Relaxed structures from a DFT study of these cases:
- atomic B on the Si-terminated tetragonal MoSi2(112) surface; 1.2 B atoms/nm²
- subsurface interstitial B under the Si-terminated tetragonal MoSi2(112) surface; 1.2 B atoms/nm²
- inward diffusion of B at the Si-terminated tetragonal MoSi2(112) surface; 1.2 B atoms/nm²
- outward diffusion of B at the Si-terminated tetragonal MoSi2(112) surface; 1.2 B atoms/nm²
- the transition state for diffusion of B into the Si-terminated tetragonal MoSi2(112) surface; 1.2 B atoms/nm²

They can include metastable forms, forms that only their symmetry keeps from distorting, and reference structures, such as a clean host or a free molecule. Many lattices were held, and may come from another functional. Learned potentials proposed many of the starting structures, and made any amorphous part.

A slab (1 B, 20 Mo and 48 Si atoms), relaxed in rev-vdW-DF2 with the first 20 atoms held:
69
Lattice="9.0932 0 0 -4.5466 9.0856 0 0 0 24" pbc="T T F"
Si 2.273 3.452 5.5
Si 6.82 3.452 5.5
Si -2.273 7.995 5.5
Si 2.273 7.995 5.5
Si 0 2.289 6.172
Si 4.546 2.289 6.172
Si 0 6.832 6.172
Si 4.546 6.832 6.172
Mo 2.273 1.168 6.82
Mo 6.82 1.168 6.82
Mo -2.273 5.711 6.82
Mo 2.273 5.711 6.82
Si 0 0.047 7.468
Si 4.546 0.047 7.468
Si 0 4.59 7.468
Si 4.546 4.59 7.468
Si 2.273 3.426 8.141
Si 6.82 3.426 8.141
Si -2.273 7.969 8.141
Si 2.273 7.969 8.141
Mo -0.001 2.292 8.793
Mo 4.548 2.292 8.793
Mo 0.001 6.839 8.794
Mo 4.547 6.839 8.795
Si 2.271 1.16 9.399
Si 6.822 1.162 9.406
Si -2.271 5.702 9.405
Si 2.272 5.706 9.402
Si -0.001 0.008 10.095
Si 4.545 0.003 10.108
Si 0.003 4.547 10.102
Si 4.549 4.554 10.095
Mo 2.272 3.423 10.735
Mo 6.826 3.426 10.757
Mo -2.263 7.965 10.75
Mo 2.26 7.97 10.757
Si -0.004 2.304 11.437
Si 4.553 2.302 11.382
Si -0.006 6.835 11.428
Si 4.543 6.848 11.429
Si 2.264 1.139 12.053
Si 6.827 1.155 12.078
Si -2.275 5.673 12.087
Si 2.284 5.687 12.074
Mo 0.002 0.002 12.698
Mo 4.541 4.546 12.703
Mo 0.009 4.558 12.734
Mo 4.545 0.025 12.759
Si 2.26 3.406 13.302
Si -2.296 7.93 13.311
Si 2.259 7.962 13.337
Si 6.854 3.415 13.411
Si 4.572 2.305 13.989
Si 0.037 6.791 14.137
Si -0.027 2.299 14.226
Si 4.558 6.861 14.156
Mo 2.268 1.118 14.593
Mo 6.841 1.086 14.629
Mo -2.287 5.671 14.648
Mo 2.289 5.658 14.626
Si 0.071 0.049 15.317
Si 4.542 4.633 15.298
Si -0.093 4.555 15.376
Si 4.557 0.176 15.463
Si 2.053 3.385 15.79
Si -1.908 7.837 15.754
Si 2.617 7.838 15.806
B 3.697 2.16 16.053
Si 5.63 2.564 16.341

A slab (1 B, 20 Mo and 48 Si atoms), relaxed in rev-vdW-DF2 with the first 20 atoms held:
69
Lattice="9.0932 0 0 -4.5466 9.0856 0 0 0 24" pbc="T T F"
Si 2.273 3.452 5.5
Si 6.82 3.452 5.5
Si -2.273 7.995 5.5
Si 2.273 7.995 5.5
Si 0 2.289 6.172
Si 4.546 2.289 6.172
Si 0 6.832 6.172
Si 4.546 6.832 6.172
Mo 2.273 1.168 6.82
Mo 6.82 1.168 6.82
Mo -2.273 5.711 6.82
Mo 2.273 5.711 6.82
Si 0 0.047 7.468
Si 4.546 0.047 7.468
Si 0 4.59 7.468
Si 4.546 4.59 7.468
Si 2.273 3.426 8.141
Si 6.82 3.426 8.141
Si -2.273 7.969 8.141
Si 2.273 7.969 8.141
Mo 0.001 2.297 8.8
Mo 4.547 2.297 8.797
Mo 0.001 6.835 8.8
Mo 4.547 6.835 8.79
Si 2.275 1.165 9.406
Si 6.818 1.165 9.406
Si -2.269 5.703 9.402
Si 2.269 5.703 9.401
Si 0.001 0.018 10.09
Si 4.545 0.006 10.098
Si 0.001 4.547 10.098
Si 4.547 4.541 10.104
Mo 2.27 7.97 10.749
Mo 2.284 3.427 10.768
Mo 6.812 3.426 10.765
Mo -2.268 7.968 10.751
Si 4.537 6.838 11.334
Si -0.005 2.315 11.439
Si 4.545 2.288 11.422
Si 0.001 6.844 11.425
Si 2.268 1.141 12.091
Si 6.824 1.14 12.089
Si -2.259 5.683 12.078
Si 2.267 5.691 12.082
Mo 0 0.008 12.693
Mo 4.545 0.017 12.728
Mo 0 4.559 12.72
Mo 4.552 4.552 12.757
Si 2.247 3.409 13.341
Si 6.818 3.41 13.349
Si -2.258 7.958 13.338
Si 2.265 7.967 13.352
Si 4.614 6.823 13.814
Si 4.565 2.27 14.145
Si 0.016 2.288 14.223
Si 0.01 6.842 14.197
Mo 2.247 1.089 14.67
Mo 6.832 1.091 14.676
Mo -2.273 5.673 14.663
Mo 2.282 5.696 14.65
Si 4.594 0.063 15.321
Si 0.069 4.586 15.319
Si 4.562 8.956 15.316
Si 4.559 4.72 15.493
B 4.175 6.781 15.747
Si 2.571 3.304 15.821
Si 7.111 3.309 15.841
Si -1.923 7.87 15.882
Si 2.323 7.89 15.998

A slab (1 B, 20 Mo and 48 Si atoms), relaxed in rev-vdW-DF2 with the first 20 atoms held:
69
Lattice="9.0932 0 0 -4.5466 9.0856 0 0 0 24" pbc="T T F"
Si 2.273 3.452 5.5
Si 6.82 3.452 5.5
Si -2.273 7.995 5.5
Si 2.273 7.995 5.5
Si 0 2.289 6.172
Si 4.546 2.289 6.172
Si 0 6.832 6.172
Si 4.546 6.832 6.172
Mo 2.273 1.168 6.82
Mo 6.82 1.168 6.82
Mo -2.273 5.711 6.82
Mo 2.273 5.711 6.82
Si 0 0.047 7.468
Si 4.546 0.047 7.468
Si 0 4.59 7.468
Si 4.546 4.59 7.468
Si 2.273 3.426 8.141
Si 6.82 3.426 8.141
Si -2.273 7.969 8.141
Si 2.273 7.969 8.141
Mo 0.001 2.295 8.806
Mo 4.547 2.296 8.805
Mo 0 6.837 8.804
Mo 4.547 6.836 8.809
Si 2.275 1.159 9.4
Si 6.819 1.163 9.404
Si -2.273 5.706 9.405
Si 2.275 5.708 9.401
Si 0.002 0.002 10.096
Si 4.553 0.006 10.099
Si -0.006 4.552 10.089
Si 4.546 4.555 10.111
Mo 2.277 3.424 10.746
Mo 6.811 3.43 10.769
Mo -2.269 7.965 10.765
Mo 2.276 7.966 10.76
Si -0.011 2.296 11.41
Si 4.549 2.306 11.422
Si 0.001 6.84 11.422
Si 4.553 6.842 11.432
Si 2.281 1.127 12.069
Si 6.843 1.137 12.083
Si -2.294 5.688 12.095
Si 2.271 5.696 12.076
Mo 0.011 0.015 12.726
Mo 4.563 0.025 12.728
Mo -0.009 4.558 12.707
Mo 4.531 4.541 12.775
Si 2.111 3.383 13.208
Si 6.827 3.413 13.335
Si 2.29 7.944 13.341
Si -2.251 7.959 13.343
Si 4.679 2.176 14.102
Si 0.009 2.299 14.205
Si 0.022 6.861 14.183
Si 4.556 6.871 14.164
Mo 2.288 1.165 14.64
Mo 2.296 5.652 14.637
Mo 6.854 1.101 14.666
Mo -2.24 5.642 14.662
B 3.294 3.438 14.836
Si 0.024 4.621 15.317
Si -4.54 9.08 15.334
Si -0.024 9.084 15.363
Si 4.598 4.805 15.525
Si 6.891 3.32 15.842
Si -2.38 7.902 15.848
Si 2.104 7.851 15.868
Si 1.657 3.094 16.291

A slab (1 B, 20 Mo and 48 Si atoms), relaxed in rev-vdW-DF2 with the first 20 atoms held:
69
Lattice="9.0932 0 0 -4.5466 9.0856 0 0 0 24" pbc="T T F"
Si 2.273 3.452 5.5
Si 6.82 3.452 5.5
Si -2.273 7.995 5.5
Si 2.273 7.995 5.5
Si 0 2.289 6.172
Si 4.546 2.289 6.172
Si 0 6.832 6.172
Si 4.546 6.832 6.172
Mo 2.273 1.168 6.82
Mo 6.82 1.168 6.82
Mo -2.273 5.711 6.82
Mo 2.273 5.711 6.82
Si 0 0.047 7.468
Si 4.546 0.047 7.468
Si 0 4.59 7.468
Si 4.546 4.59 7.468
Si 2.273 3.426 8.141
Si 6.82 3.426 8.141
Si -2.273 7.969 8.141
Si 2.273 7.969 8.141
Mo 0.001 2.294 8.812
Mo 4.554 2.292 8.817
Mo 0.003 6.836 8.799
Mo 4.543 6.844 8.818
Si 2.271 1.159 9.399
Si 6.825 1.165 9.41
Si -2.287 5.701 9.396
Si 2.277 5.709 9.388
Si 4.552 0.022 10.1
Si 9.069 0.017 10.107
Si 0.006 4.529 10.084
Si 4.568 4.542 10.091
Mo 2.287 3.424 10.756
Mo 6.829 3.43 10.774
Mo -2.281 7.984 10.764
Mo 2.263 7.952 10.802
Si -0.163 6.81 11.267
Si 4.573 6.869 11.443
Si 0.022 2.324 11.452
Si 4.563 2.3 11.452
Si 2.429 5.591 11.978
Si 2.311 1.147 12.093
Si 6.837 1.162 12.1
Si -2.282 5.691 12.119
Mo 0.026 0.034 12.729
Mo 0.019 4.6 12.712
Mo 4.571 4.562 12.729
Mo 0.035 9.062 12.729
B 1.06 6.839 12.845
Si 2.284 3.408 13.355
Si 6.86 3.432 13.366
Si -2.243 7.966 13.369
Si 2.467 8.097 13.524
Si 0.023 2.317 14.211
Si 4.563 2.33 14.201
Si 4.575 6.852 14.246
Mo 2.242 5.707 14.599
Si -0.051 6.91 14.633
Mo 2.29 1.136 14.653
Mo 6.829 1.165 14.677
Mo -2.265 5.682 14.679
Si 0.029 4.531 15.328
Si 4.545 4.577 15.333
Si -0.018 0.067 15.353
Si 4.554 0.105 15.365
Si 2.366 3.386 15.895
Si 6.909 3.384 15.916
Si -2.489 7.911 15.908
Si 2.2 7.907 16.045

A slab (1 B, 20 Mo and 48 Si atoms), relaxed in rev-vdW-DF2 with the first 20 atoms held:
69
Lattice="9.0932 0 0 -4.5466 9.0856 0 0 0 24" pbc="T T F"
Si 2.273 3.452 5.5
Si 6.82 3.452 5.5
Si -2.273 7.995 5.5
Si 2.273 7.995 5.5
Si 0 2.289 6.172
Si 4.546 2.289 6.172
Si 0 6.832 6.172
Si 4.546 6.832 6.172
Mo 2.273 1.168 6.82
Mo 6.82 1.168 6.82
Mo -2.273 5.711 6.82
Mo 2.273 5.711 6.82
Si 0 0.047 7.468
Si 4.546 0.047 7.468
Si 0 4.59 7.468
Si 4.546 4.59 7.468
Si 2.273 3.426 8.141
Si 6.82 3.426 8.141
Si -2.273 7.969 8.141
Si 2.273 7.969 8.141
Mo 0.008 2.285 8.814
Mo 4.556 2.298 8.831
Mo 4.537 6.851 8.825
Mo -0.015 6.816 8.868
Si -2.435 5.679 9.258
Si 2.289 1.165 9.42
Si 6.833 1.18 9.42
Si 2.299 5.732 9.416
Si 0.181 4.431 10.001
Si 0.031 0.018 10.118
Si 4.565 0.03 10.123
Si 4.531 4.551 10.128
Mo 2.296 3.43 10.778
Mo 6.848 3.492 10.771
B -1.135 5.732 10.784
Mo -2.245 7.937 10.786
Mo 2.291 7.992 10.77
Si 0.016 2.31 11.474
Si 4.582 2.325 11.476
Si 4.529 6.877 11.468
Si 0.188 6.989 11.64
Si 2.295 1.157 12.112
Si 6.836 1.171 12.112
Si 2.305 5.688 12.12
Si -2.447 5.748 12.298
Mo 0.014 0.039 12.727
Mo 4.56 0.058 12.749
Mo -0.02 4.603 12.688
Mo 4.537 4.564 12.74
Si 2.246 3.423 13.374
Si 6.811 3.423 13.391
Si -2.259 8.008 13.401
Si 2.304 7.986 13.392
Si -0.001 2.33 14.276
Si 4.536 2.345 14.295
Si 0.002 6.885 14.336
Si 4.537 6.885 14.315
Mo 2.271 1.148 14.674
Mo 6.824 1.15 14.665
Mo -2.273 5.689 14.715
Mo 2.266 5.684 14.662
Si -0.015 0.042 15.346
Si -0.014 4.566 15.315
Si 4.546 0.046 15.354
Si 4.52 4.576 15.359
Si 2.196 3.379 15.914
Si 6.762 3.365 15.924
Si -2.328 7.936 15.931
Si 2.241 7.915 15.926

A slab (1 B, 20 Mo and 48 Si atoms), relaxed in rev-vdW-DF2 with the first 20 atoms held:
69
Lattice="9.0932 0 0 -4.5466 9.0856 0 0 0 24" pbc="T T F"
Si 2.273 3.452 5.5
Si 6.82 3.452 5.5
Si -2.273 7.995 5.5
Si 2.273 7.995 5.5
Si 0 2.289 6.172
Si 4.546 2.289 6.172
Si 0 6.832 6.172
Si 4.546 6.832 6.172
Mo 2.273 1.168 6.82
Mo 6.82 1.168 6.82
Mo -2.273 5.711 6.82
Mo 2.273 5.711 6.82
Si 0 0.047 7.468
Si 4.546 0.047 7.468
Si 0 4.59 7.468
Si 4.546 4.59 7.468
Si 2.273 3.426 8.141
Si 6.82 3.426 8.141
Si -2.273 7.969 8.141
Si 2.273 7.969 8.141
Mo 0.009 2.308 8.826
Mo -0.008 6.828 8.814
Mo 4.537 6.841 8.831
Mo 4.562 2.274 8.868
Si 6.982 1.136 9.258
Si 2.248 1.189 9.416
Si -2.29 5.708 9.419
Si 2.26 5.722 9.42
Si -0.182 8.974 10.001
Si 0.015 0.008 10.128
Si -0.032 4.561 10.117
Si 4.528 4.573 10.123
B 5.682 1.186 10.784
Mo 6.789 3.394 10.786
Mo 2.254 3.45 10.77
Mo -2.297 7.973 10.778
Mo 2.243 8.036 10.771
Si 0.02 2.335 11.469
Si -0.015 6.853 11.472
Si 4.512 6.868 11.475
Si 4.361 2.447 11.638
Si 2.243 1.146 12.121
Si -2.294 5.7 12.112
Si 2.258 5.714 12.112
Si 6.996 1.207 12.298
Mo 0.01 0.02 12.74
Mo 4.567 0.06 12.689
Mo -0.014 4.582 12.727
Mo 4.534 4.601 12.75
Si 2.237 3.443 13.392
Si 6.805 3.465 13.401
Si -2.248 7.966 13.373
Si 2.282 7.967 13.392
Si 0.003 2.345 14.322
Si 4.537 2.343 14.332
Si -0.008 6.874 14.276
Si 4.547 6.887 14.294
Mo 2.276 1.14 14.662
Mo 6.815 1.147 14.716
Mo -2.275 5.691 14.674
Mo 2.265 5.692 14.665
Si 4.525 0.026 15.316
Si -0.008 4.585 15.348
Si -0.01 0.034 15.36
Si 4.524 4.59 15.355
Si 2.216 3.37 15.928
Si 6.76 3.393 15.931
Si -2.351 7.921 15.911
Si 2.171 7.905 15.924

A slab (1 B, 20 Mo and 48 Si atoms), relaxed in rev-vdW-DF2 with the first 20 atoms held:
69
Lattice="9.0932 0 0 -4.5466 9.0856 0 0 0 24" pbc="T T F"
Si 2.273 3.452 5.5
Si 6.82 3.452 5.5
Si -2.273 7.995 5.5
Si 2.273 7.995 5.5
Si 0 2.289 6.172
Si 4.546 2.289 6.172
Si 0 6.832 6.172
Si 4.546 6.832 6.172
Mo 2.273 1.168 6.82
Mo 6.82 1.168 6.82
Mo -2.273 5.711 6.82
Mo 2.273 5.711 6.82
Si 0 0.047 7.468
Si 4.546 0.047 7.468
Si 0 4.59 7.468
Si 4.546 4.59 7.468
Si 2.273 3.426 8.141
Si 6.82 3.426 8.141
Si -2.273 7.969 8.141
Si 2.273 7.969 8.141
Mo 0 2.295 8.806
Mo 4.547 2.296 8.805
Mo 0.001 6.838 8.805
Mo 4.546 6.836 8.81
Si 2.275 1.163 9.404
Si 6.818 1.159 9.4
Si -2.275 5.708 9.401
Si 2.274 5.706 9.405
Si 4.54 0.007 10.098
Si 9.091 0.001 10.094
Si 0.006 4.553 10.09
Si 4.547 4.555 10.112
Mo 6.817 3.423 10.746
Mo 2.283 3.43 10.769
Mo -2.276 7.966 10.761
Mo 2.27 7.965 10.767
Si 0.011 2.295 11.408
Si 4.544 2.305 11.42
Si -0.001 6.841 11.421
Si 4.539 6.84 11.433
Si 2.252 1.135 12.082
Si 6.813 1.126 12.067
Si -2.27 5.694 12.076
Si 2.292 5.689 12.095
Mo 4.532 0.026 12.725
Mo 9.084 0.013 12.727
Mo 0.009 4.556 12.704
Mo 4.559 4.539 12.775
Si 6.983 3.38 13.206
Si 2.265 3.412 13.334
Si -2.294 7.941 13.34
Si 2.252 7.959 13.345
Si 4.411 2.178 14.101
Si -0.007 2.294 14.197
Si -0.021 6.861 14.183
Si 4.537 6.867 14.166
Mo 6.802 1.165 14.64
Mo -2.297 5.649 14.637
Mo 2.237 1.1 14.669
Mo 2.238 5.642 14.663
B 5.799 3.435 14.834
Si -0.024 4.621 15.313
Si 4.537 9.073 15.33
Si 0.024 9.084 15.36
Si 4.495 4.801 15.526
Si 2.193 3.319 15.843
Si -2.104 7.846 15.87
Si 2.358 7.899 15.858
Si 7.451 3.077 16.281

A slab (1 B, 20 Mo and 48 Si atoms), relaxed in rev-vdW-DF2 with the first 20 atoms held:
69
Lattice="9.0932 0 0 -4.5466 9.0856 0 0 0 24" pbc="T T F"
Si 2.273 3.452 5.5
Si 6.82 3.452 5.5
Si -2.273 7.995 5.5
Si 2.273 7.995 5.5
Si 0 2.289 6.172
Si 4.546 2.289 6.172
Si 0 6.832 6.172
Si 4.546 6.832 6.172
Mo 2.273 1.168 6.82
Mo 6.82 1.168 6.82
Mo -2.273 5.711 6.82
Mo 2.273 5.711 6.82
Si 0 0.047 7.468
Si 4.546 0.047 7.468
Si 0 4.59 7.468
Si 4.546 4.59 7.468
Si 2.273 3.426 8.141
Si 6.82 3.426 8.141
Si -2.273 7.969 8.141
Si 2.273 7.969 8.141
Mo 0.001 2.292 8.8
Mo 4.547 2.292 8.79
Mo 0 6.84 8.797
Mo 4.546 6.84 8.801
Si 2.27 1.16 9.402
Si 6.825 1.16 9.401
Si -2.271 5.708 9.406
Si 2.272 5.708 9.406
Si 0 0.005 10.098
Si 0.001 4.549 10.097
Si 4.546 4.562 10.09
Si 0 9.084 10.104
Mo 6.824 3.427 10.749
Mo 2.269 3.425 10.75
Mo -2.266 7.969 10.765
Mo 2.263 7.97 10.769
Si 4.555 2.297 11.334
Si -0.001 2.302 11.426
Si 0.001 6.831 11.423
Si 4.551 6.857 11.439
Si 2.26 1.141 12.077
Si 6.826 1.149 12.083
Si -2.277 5.682 12.089
Si 2.278 5.685 12.092
Mo 0.001 0.017 12.718
Mo 0.001 4.56 12.728
Mo 4.546 4.551 12.692
Mo 4.54 0.009 12.757
Si 2.258 3.415 13.335
Si 2.301 7.953 13.34
Si 6.827 3.425 13.353
Si -2.279 7.951 13.35
Si 4.486 2.282 13.812
Si -0.022 6.815 14.146
Si -0.011 2.299 14.201
Si 4.533 6.832 14.228
Mo 2.274 1.13 14.663
Mo 6.805 1.153 14.651
Mo -2.289 5.634 14.679
Mo 2.296 5.632 14.673
Si 9.027 0.04 15.316
Si 4.531 4.415 15.316
Si -0.048 4.604 15.32
Si 4.529 0.174 15.489
B 4.906 2.239 15.749
Si 1.971 7.848 15.821
Si -2.543 7.857 15.85
Si 1.931 3.329 15.878
Si 6.76 3.349 16.008

A slab (1 B, 20 Mo and 48 Si atoms), relaxed in rev-vdW-DF2 with the first 20 atoms held:
69
Lattice="9.0932 0 0 -4.5466 9.0856 0 0 0 24" pbc="T T F"
Si 2.273 3.452 5.5
Si 6.82 3.452 5.5
Si -2.273 7.995 5.5
Si 2.273 7.995 5.5
Si 0 2.289 6.172
Si 4.546 2.289 6.172
Si 0 6.832 6.172
Si 4.546 6.832 6.172
Mo 2.273 1.168 6.82
Mo 6.82 1.168 6.82
Mo -2.273 5.711 6.82
Mo 2.273 5.711 6.82
Si 0 0.047 7.468
Si 4.546 0.047 7.468
Si 0 4.59 7.468
Si 4.546 4.59 7.468
Si 2.273 3.426 8.141
Si 6.82 3.426 8.141
Si -2.273 7.969 8.141
Si 2.273 7.969 8.141
Mo 0.001 2.291 8.796
Mo 4.547 2.292 8.797
Mo 0.002 6.839 8.794
Mo 4.545 6.837 8.799
Si 2.274 1.159 9.403
Si 6.82 1.158 9.397
Si -2.273 5.707 9.401
Si 2.273 5.704 9.404
Si 0.004 0.002 10.094
Si 4.546 0.006 10.126
Si -0.002 4.548 10.095
Si 4.543 4.556 10.104
Mo 6.822 3.429 10.737
Mo 2.267 3.428 10.751
Mo -2.268 7.964 10.753
Mo 2.269 7.962 10.759
Si 0.001 2.296 11.412
Si 4.551 2.298 11.385
Si 0.005 6.839 11.408
Si 4.551 6.854 11.439
Si 2.277 1.144 12.078
Si 6.826 1.147 12.056
Si -2.286 5.686 12.074
Si 2.273 5.681 12.101
Mo 0.007 0.017 12.705
Mo 4.541 0.012 12.743
Mo -0.005 4.563 12.733
Mo 4.54 4.551 12.725
Si 2.274 3.41 13.334
Si 6.801 3.419 13.308
Si -2.259 7.972 13.334
Si 2.331 7.968 13.307
Si 4.51 2.264 13.997
Si -0.012 2.296 14.145
Si -0.069 6.788 14.07
Si 4.503 6.829 14.21
Mo 2.211 1.119 14.639
Mo 6.83 1.163 14.573
Mo -2.295 5.652 14.64
Mo 2.27 5.637 14.682
Si 8.972 0.076 15.325
Si -0.028 4.598 15.315
Si 4.598 4.438 15.392
Si 1.615 7.949 15.636
Si 2.021 3.322 15.824
Si 7.007 3.363 15.837
Si -2.693 7.837 15.771
Si 4.442 0.576 15.877
B 5.245 2.413 16.036

A slab (1 B, 20 Mo and 48 Si atoms), relaxed in rev-vdW-DF2 with the first 20 atoms held:
69
Lattice="9.0932 0 0 -4.5466 9.0856 0 0 0 24" pbc="T T F"
Si 2.273 3.452 5.5
Si 6.82 3.452 5.5
Si -2.273 7.995 5.5
Si 2.273 7.995 5.5
Si 0 2.289 6.172
Si 4.546 2.289 6.172
Si 0 6.832 6.172
Si 4.546 6.832 6.172
Mo 2.273 1.168 6.82
Mo 6.82 1.168 6.82
Mo -2.273 5.711 6.82
Mo 2.273 5.711 6.82
Si 0 0.047 7.468
Si 4.546 0.047 7.468
Si 0 4.59 7.468
Si 4.546 4.59 7.468
Si 2.273 3.426 8.141
Si 6.82 3.426 8.141
Si -2.273 7.969 8.141
Si 2.273 7.969 8.141
Mo 0 2.296 8.798
Mo 4.547 2.299 8.795
Mo 0 6.836 8.795
Mo 4.547 6.837 8.793
Si 2.272 1.164 9.404
Si 6.82 1.165 9.404
Si -2.274 5.705 9.401
Si 2.275 5.705 9.399
Si 0 0.01 10.091
Si 4.547 0.009 10.097
Si 0 4.548 10.091
Si 4.547 4.553 10.103
Mo -2.27 7.965 10.749
Mo 2.268 7.967 10.746
Mo 2.281 3.426 10.759
Mo 6.813 3.427 10.761
Si 0 2.302 11.429
Si 4.547 2.3 11.415
Si -0.001 6.847 11.42
Si 4.548 6.849 11.424
Si 2.277 1.132 12.082
Si 6.816 1.133 12.082
Si -2.263 5.69 12.079
Si 2.259 5.689 12.069
Mo 4.546 0.007 12.718
Mo 0.001 4.562 12.712
Mo 4.544 9.074 12.692
Mo 4.547 4.606 12.752
Si 2.279 3.412 13.337
Si 6.816 3.414 13.34
Si -2.352 7.935 13.334
Si 2.347 7.939 13.337
B 4.477 6.805 13.614
Si 4.545 2.258 14.125
Si 0 2.334 14.184
Si 0.005 6.835 14.152
Mo 2.257 1.101 14.648
Mo 6.839 1.101 14.645
Mo -2.318 5.676 14.669
Mo 2.332 5.684 14.655
Si 0 0.084 15.293
Si 4.552 0.089 15.296
Si -0.008 4.57 15.316
Si 4.535 4.38 15.363
Si 4.559 6.767 15.635
Si 2.15 3.319 15.879
Si 6.845 3.312 15.885
Si -2.026 7.89 15.855
Si 2.034 7.893 15.876

A slab (1 B, 20 Mo and 48 Si atoms), relaxed in rev-vdW-DF2 with the first 20 atoms held:
69
Lattice="9.0932 0 0 -4.5466 9.0856 0 0 0 24" pbc="T T F"
Si 2.273 3.452 5.5
Si 6.82 3.452 5.5
Si -2.273 7.995 5.5
Si 2.273 7.995 5.5
Si 0 2.289 6.172
Si 4.546 2.289 6.172
Si 0 6.832 6.172
Si 4.546 6.832 6.172
Mo 2.273 1.168 6.82
Mo 6.82 1.168 6.82
Mo -2.273 5.711 6.82
Mo 2.273 5.711 6.82
Si 0 0.047 7.468
Si 4.546 0.047 7.468
Si 0 4.59 7.468
Si 4.546 4.59 7.468
Si 2.273 3.426 8.141
Si 6.82 3.426 8.141
Si -2.273 7.969 8.141
Si 2.273 7.969 8.141
Mo 0.001 2.293 8.81
Mo 4.547 2.294 8.805
Mo 0 6.838 8.806
Mo 4.547 6.839 8.806
Si 2.273 1.163 9.406
Si 6.821 1.166 9.401
Si -2.274 5.706 9.404
Si 2.275 5.702 9.4
Si -0.001 0.013 10.113
Si 4.541 0.01 10.089
Si 0.002 4.545 10.096
Si 4.553 4.549 10.1
Mo 2.276 7.966 10.746
Mo 2.277 3.422 10.767
Mo 6.823 3.423 10.761
Mo -2.282 7.973 10.77
Si 0.006 2.299 11.434
Si 4.547 2.297 11.422
Si -0.012 6.839 11.409
Si 4.548 6.848 11.42
Si 2.252 1.145 12.096
Si 6.818 1.152 12.077
Si -2.251 5.678 12.083
Si 2.281 5.668 12.068
Mo 4.539 0.014 12.706
Mo 0.01 4.558 12.725
Mo 4.562 4.566 12.726
Mo 4.532 9.082 12.775
Si 2.11 7.922 13.206
Si 2.294 3.417 13.344
Si 6.836 3.399 13.34
Si -2.265 7.956 13.335
Si 4.68 6.717 14.105
Si 0.009 2.326 14.166
Si 4.57 2.317 14.187
Si 0.008 6.839 14.2
Mo 6.842 1.109 14.638
Mo 2.289 5.708 14.641
Mo 2.305 1.1 14.663
Mo -2.239 5.643 14.667
B 3.295 7.98 14.832
Si 4.568 0.075 15.313
Si 0.013 4.535 15.331
Si 4.528 4.538 15.362
Si 0.052 0.258 15.525
Si -2.21 7.864 15.843
Si 6.675 3.308 15.869
Si 2.187 3.361 15.853
Si 1.651 7.634 16.284
